Relaxed structures: Fm-3m LiI(100) on Pm-3m SrTiO3(100)

4 cells of LiI(100) on 5 of SrTiO3(100), with [01-1] along [012]; the film is strained by +3.3% and +3.3% in the plane and −1.9% along its normal. The learned potential PET-MAD placed the film on the substrate, for up to three pairs of terminations. DFT then relaxed up to 6 Å on each side of the interface, with the rest of the substrate held and the rest of the film rigid, and the same atoms of each slab alone.

The interface (28 I, 28 Li, 75 O, 25 Sr and 25 Ti atoms), relaxed in r2SCAN+rVV10:
181
Lattice="3.902 7.804 0 -7.804 3.902 0 0 0 51.84" pbc="T T F"
O -1.954 1.948 6.766
O -5.856 5.85 6.766
O -1.954 5.85 6.766
O 1.948 5.85 6.766
O -1.954 9.752 6.766
Sr -7.8 3.904 6.974
Sr -3.898 3.904 6.974
Sr 0.004 3.904 6.974
Sr -3.898 7.806 6.974
Sr 0.004 7.806 6.974
O -0.001 1.949 8.712
Ti -1.95 1.952 8.666
O -5.854 3.9 8.711
O -1.952 3.9 8.711
O 1.95 3.9 8.711
Ti -5.852 5.854 8.666
O -3.903 5.851 8.712
Ti -1.95 5.854 8.666
O -0.001 5.851 8.712
Ti 1.952 5.854 8.666
O -1.952 7.802 8.711
O 1.95 7.802 8.711
O -3.903 9.753 8.712
Ti -1.95 9.756 8.666
O -0.001 9.753 8.712
O -1.952 1.949 10.678
Sr -7.802 3.903 10.72
Sr -3.9 3.903 10.72
Sr 0.002 3.903 10.72
O -5.854 5.851 10.678
O -1.952 5.851 10.678
O 1.95 5.851 10.678
Sr -3.9 7.805 10.72
Sr 0.002 7.805 10.72
O -1.952 9.753 10.678
O -3.902 1.951 12.613
Ti -1.951 1.951 12.613
O 0 1.951 12.613
O -5.853 3.902 12.613
O -1.951 3.902 12.613
O 1.951 3.902 12.613
Ti -5.853 5.853 12.613
O -3.902 5.853 12.613
Ti -1.951 5.853 12.613
O 0 5.853 12.613
Ti 1.951 5.853 12.613
O -1.951 7.804 12.613
O 1.951 7.804 12.613
O -3.902 9.755 12.613
Ti -1.951 9.755 12.613
Sr 0 0 14.563
O -1.951 1.951 14.563
Sr -3.902 3.902 14.563
Sr 0 3.902 14.563
O -5.853 5.853 14.563
O -1.951 5.853 14.563
O 1.951 5.853 14.563
Sr -3.902 7.804 14.563
Sr 0 7.804 14.563
O -1.951 9.755 14.563
O -3.902 1.951 16.515
Ti -1.951 1.951 16.515
O 0 1.951 16.515
O -5.853 3.902 16.515
O -1.951 3.902 16.515
O 1.951 3.902 16.515
Ti -5.853 5.853 16.515
O -3.902 5.853 16.515
Ti -1.951 5.853 16.515
O 0 5.853 16.515
Ti 1.951 5.853 16.515
O -1.951 7.804 16.515
O 1.951 7.804 16.515
O -3.902 9.755 16.515
Ti -1.951 9.755 16.515
Sr 0 0 18.465
O -1.951 1.951 18.465
Sr -3.902 3.902 18.465
Sr 0 3.902 18.465
O -5.853 5.853 18.465
O -1.951 5.853 18.465
O 1.951 5.853 18.465
Sr -3.902 7.804 18.465
Sr 0 7.804 18.465
O -1.951 9.755 18.465
Ti -1.967 1.938 20.418
O -3.89 1.956 20.411
O 0.011 1.953 20.423
O -5.839 3.911 20.415
O -1.933 3.907 20.364
O 1.951 3.912 20.4
Ti -5.87 5.83 20.419
Ti -1.974 5.835 20.364
Ti 1.931 5.84 20.419
O -3.895 5.86 20.378
O 0.004 5.871 20.418
O -1.948 7.804 20.422
O 1.963 7.816 20.44
Ti -1.976 9.737 20.422
O -3.894 9.763 20.409
Sr -0.006 3.86 22.342
O -1.992 5.783 22.317
O -1.939 2.042 22.383
Sr -3.937 3.861 22.354
O 1.978 5.833 22.368
O -5.803 5.897 22.377
Sr -3.959 7.792 22.366
Sr -0.008 7.811 22.4
Sr 3.885 7.775 22.443
O -1.923 9.783 22.358
Ti -1.988 5.829 24.131
O 0.004 5.81 24.172
O -1.905 7.809 24.158
O 1.966 7.848 24.2
Ti -2.02 1.868 24.311
O -3.861 2.061 24.332
O 0.053 2.074 24.288
O -5.782 3.916 24.257
Ti -5.916 5.751 24.323
Ti 1.863 5.835 24.295
O -3.845 5.96 24.322
O -3.881 9.706 24.263
Ti -2.038 9.661 24.294
O -1.944 3.994 24.404
O 1.978 3.961 24.422
Li -3.908 3.788 25.514
Li 0.023 3.837 25.451
Li -4.134 7.744 25.563
I -5.436 5.721 27.127
I -2.147 9.361 27.13
I -1.787 2.352 27.171
I 1.464 5.906 27.181
Li 0.26 8.291 27.824
I -1.884 5.181 30.448
I 0.122 8.987 30.535
I -3.594 11.449 30.524
Li -1.023 2.396 30.649
I -5.587 7.533 30.629
Li -4.854 4.797 30.682
Li 0.798 6.123 30.73
Li -2.945 8.701 30.702
I -0.785 2.461 33.502
I -4.687 4.412 33.502
Li -1.761 5.388 33.502
I 1.166 6.363 33.502
Li -5.663 7.339 33.502
I -2.736 8.314 33.502
Li 0.19 9.29 33.502
Li -3.712 11.241 33.502
Li -0.785 2.461 36.429
Li -4.687 4.412 36.429
I -1.761 5.388 36.429
Li 1.166 6.363 36.429
I -5.663 7.339 36.429
Li -2.736 8.314 36.429
I 0.19 9.29 36.429
I -3.712 11.241 36.429
I -0.785 2.461 39.356
I -4.687 4.412 39.356
Li -1.761 5.388 39.356
I 1.166 6.363 39.356
Li -5.663 7.339 39.356
I -2.736 8.314 39.356
Li 0.19 9.29 39.356
Li -3.712 11.241 39.356
I -1.762 5.388 42.221
I -5.664 7.338 42.221
I 0.189 9.29 42.221
I -3.713 11.24 42.221
Li -0.768 2.477 42.334
Li -4.67 4.428 42.334
Li 1.183 6.379 42.334
Li -2.719 8.33 42.334
Li -1.757 5.399 44.987
Li -5.659 7.35 44.987
Li 0.194 9.301 44.987
Li -3.708 11.252 44.987
I -0.784 2.462 45.221
I -4.686 4.413 45.221
I 1.167 6.364 45.221
I -2.735 8.315 45.221

The strained slab of Fm-3m LiI(100) alone (28 I and 28 Li atoms), relaxed in r2SCAN+rVV10:
56
Lattice="3.902 7.804 0 -7.804 3.902 0 0 0 30.72" pbc="T T F"
I -0.656 2.758 6.556
I -4.727 4.161 6.557
I 1.358 6.623 6.558
I -2.878 8.119 6.557
Li -3.268 1.673 6.847
Li -2.121 5.282 6.839
Li -3.557 10.87 6.833
Li -5.76 7.789 6.853
Li -0.724 2.58 9.466
Li -4.734 4.41 9.457
Li 1.181 6.507 9.467
Li -2.749 8.292 9.472
I -1.715 5.431 9.576
I -5.637 7.343 9.583
I 0.224 9.327 9.584
I -3.683 11.265 9.578
I -0.752 2.489 12.446
I -4.654 4.44 12.446
Li -1.728 5.415 12.446
I 1.199 6.391 12.446
Li -5.63 7.366 12.446
I -2.703 8.342 12.446
Li 0.223 9.317 12.446
Li -3.679 11.268 12.446
Li -0.752 2.489 15.373
Li -4.654 4.44 15.373
I -1.728 5.415 15.373
Li 1.199 6.391 15.373
I -5.63 7.366 15.373
Li -2.703 8.342 15.373
I 0.223 9.317 15.373
I -3.679 11.268 15.373
I -0.752 2.489 18.3
I -4.654 4.44 18.3
Li -1.728 5.415 18.3
I 1.199 6.391 18.3
Li -5.63 7.366 18.3
I -2.703 8.342 18.3
Li 0.223 9.317 18.3
Li -3.679 11.268 18.3
I -1.729 5.415 21.165
I -5.631 7.366 21.165
I 0.222 9.317 21.165
I -3.68 11.268 21.165
Li -0.735 2.504 21.277
Li -4.637 4.455 21.277
Li 1.216 6.406 21.277
Li -2.686 8.357 21.277
Li -1.724 5.426 23.931
Li -5.626 7.377 23.931
Li 0.227 9.328 23.931
Li -3.675 11.279 23.931
I -0.751 2.489 24.165
I -4.653 4.44 24.165
I 1.2 6.391 24.165
I -2.702 8.342 24.165

The interface (28 I, 28 Li, 75 O, 25 Sr and 25 Ti atoms), relaxed in r2SCAN+rVV10:
181
Lattice="3.902 7.804 0 -7.804 3.902 0 0 0 51.84" pbc="T T F"
O -5.815 3.937 6.75
O -1.913 3.937 6.75
O -5.815 7.839 6.75
O -1.913 7.839 6.75
O 1.989 7.839 6.75
Ti -2.012 1.904 6.843
O -3.856 1.98 6.756
O 0.046 1.979 6.756
Ti -5.914 5.806 6.843
Ti -2.012 5.806 6.843
Ti 1.89 5.806 6.843
O -3.856 5.881 6.756
O 0.046 5.881 6.756
Ti -2.012 9.708 6.843
O -3.856 9.783 6.756
Sr -3.937 3.886 8.584
Sr -0.035 3.886 8.584
Sr -3.937 7.787 8.584
Sr -0.035 7.787 8.584
Sr 3.867 7.787 8.584
O -1.932 1.957 8.684
O -5.834 5.859 8.684
O -1.932 5.859 8.684
O 1.97 5.859 8.684
O -1.932 9.761 8.684
O -3.88 1.952 10.634
O 0.022 1.952 10.634
O -5.825 3.902 10.635
O -1.923 3.902 10.635
O -3.88 5.854 10.634
O 0.022 5.854 10.634
O -5.825 7.804 10.635
O -1.923 7.804 10.635
O 1.979 7.804 10.635
O -3.88 9.756 10.634
Ti -1.994 1.948 10.652
Ti -5.896 5.85 10.652
Ti -1.994 5.85 10.652
Ti 1.908 5.85 10.652
Ti -1.994 9.752 10.652
Sr 0 0 12.573
O -1.951 1.951 12.573
Sr -3.902 3.902 12.573
Sr 0 3.902 12.573
O -5.853 5.853 12.573
O -1.951 5.853 12.573
O 1.951 5.853 12.573
Sr -3.902 7.804 12.573
Sr 0 7.804 12.573
O -1.951 9.755 12.573
O -3.902 1.951 14.524
Ti -1.951 1.951 14.524
O 0 1.951 14.524
O -5.853 3.902 14.524
O -1.951 3.902 14.524
O 1.951 3.902 14.524
Ti -5.853 5.853 14.524
O -3.902 5.853 14.524
Ti -1.951 5.853 14.524
O 0 5.853 14.524
Ti 1.951 5.853 14.524
O -1.951 7.804 14.524
O 1.951 7.804 14.524
O -3.902 9.755 14.524
Ti -1.951 9.755 14.524
Sr 0 0 16.476
O -1.951 1.951 16.476
Sr -3.902 3.902 16.476
Sr 0 3.902 16.476
O -5.853 5.853 16.476
O -1.951 5.853 16.476
O 1.951 5.853 16.476
Sr -3.902 7.804 16.476
Sr 0 7.804 16.476
O -1.951 9.755 16.476
O -3.902 1.951 18.427
Ti -1.951 1.951 18.427
O 0 1.951 18.427
O -5.853 3.902 18.427
O -1.951 3.902 18.427
O 1.951 3.902 18.427
Ti -5.853 5.853 18.427
O -3.902 5.853 18.427
Ti -1.951 5.853 18.427
O 0 5.853 18.427
Ti 1.951 5.853 18.427
O -1.951 7.804 18.427
O 1.951 7.804 18.427
O -3.902 9.755 18.427
Ti -1.951 9.755 18.427
Sr -0.002 0.002 20.33
Sr -3.92 3.888 20.328
Sr 0.012 3.887 20.33
Sr -3.917 7.818 20.326
Sr 0.012 7.819 20.328
O -1.946 1.969 20.369
O -1.942 5.85 20.41
O -5.844 5.854 20.361
O 1.928 5.855 20.357
O -1.945 9.735 20.357
O -3.907 1.954 22.294
O -0.008 1.95 22.345
O -5.859 3.91 22.299
O 1.942 3.899 22.287
Ti -1.954 5.851 22.34
O 1.947 7.8 22.312
O -3.897 9.751 22.279
Ti -1.963 1.949 22.383
O -1.945 3.911 22.383
Ti -5.859 5.856 22.377
O -3.884 5.853 22.355
O -0.01 5.852 22.381
Ti 1.951 5.85 22.366
O -1.947 7.79 22.38
Ti -1.959 9.764 22.371
Sr -3.935 3.891 24.08
Sr 0.018 3.883 24.099
Sr -3.92 7.831 24.07
Sr 0.01 7.815 24.081
Sr 3.884 7.804 24.091
O 2.025 5.815 24.237
O -1.954 9.815 24.249
O -2.017 1.899 24.275
O -5.845 5.884 24.256
O -1.941 5.844 24.433
Li -1.96 5.929 26.219
I -0.065 2.02 27.365
I 0.81 6.458 27.395
I -3.038 8.34 27.42
I -4.011 4.044 27.482
Li -2.77 1.521 27.684
Li -5.772 7.842 27.826
Li -6.665 3.348 27.856
Li 1.185 6.384 30.448
Li -2.572 8.049 30.417
Li -0.475 2.298 30.482
Li -4.229 4.342 30.491
I -5.461 7.143 30.517
I 0.408 9.181 30.483
I -3.56 11.054 30.499
I -1.515 5.236 30.551
I -0.561 2.316 33.409
I -4.463 4.267 33.409
Li -1.536 5.242 33.409
I 1.39 6.217 33.409
Li -5.438 7.193 33.409
I -2.512 8.168 33.409
Li 0.415 9.144 33.409
Li -3.487 11.095 33.409
Li -0.561 2.316 36.336
Li -4.463 4.267 36.336
I -1.536 5.242 36.336
Li 1.39 6.217 36.336
I -5.438 7.193 36.336
Li -2.512 8.168 36.336
I 0.415 9.144 36.336
I -3.487 11.095 36.336
I -0.561 2.316 39.263
I -4.463 4.267 39.263
Li -1.536 5.242 39.263
I 1.39 6.217 39.263
Li -5.438 7.193 39.263
I -2.512 8.168 39.263
Li 0.415 9.144 39.263
Li -3.487 11.095 39.263
I -1.538 5.242 42.128
I -5.44 7.193 42.128
I 0.413 9.144 42.128
I -3.489 11.095 42.128
Li -0.543 2.331 42.24
Li -4.445 4.282 42.24
Li 1.408 6.233 42.24
Li -2.494 8.184 42.24
Li -1.533 5.253 44.894
Li -5.435 7.204 44.894
Li 0.418 9.155 44.894
Li -3.484 11.106 44.894
I -0.559 2.316 45.127
I -4.461 4.267 45.127
I 1.392 6.218 45.127
I -2.51 8.169 45.127
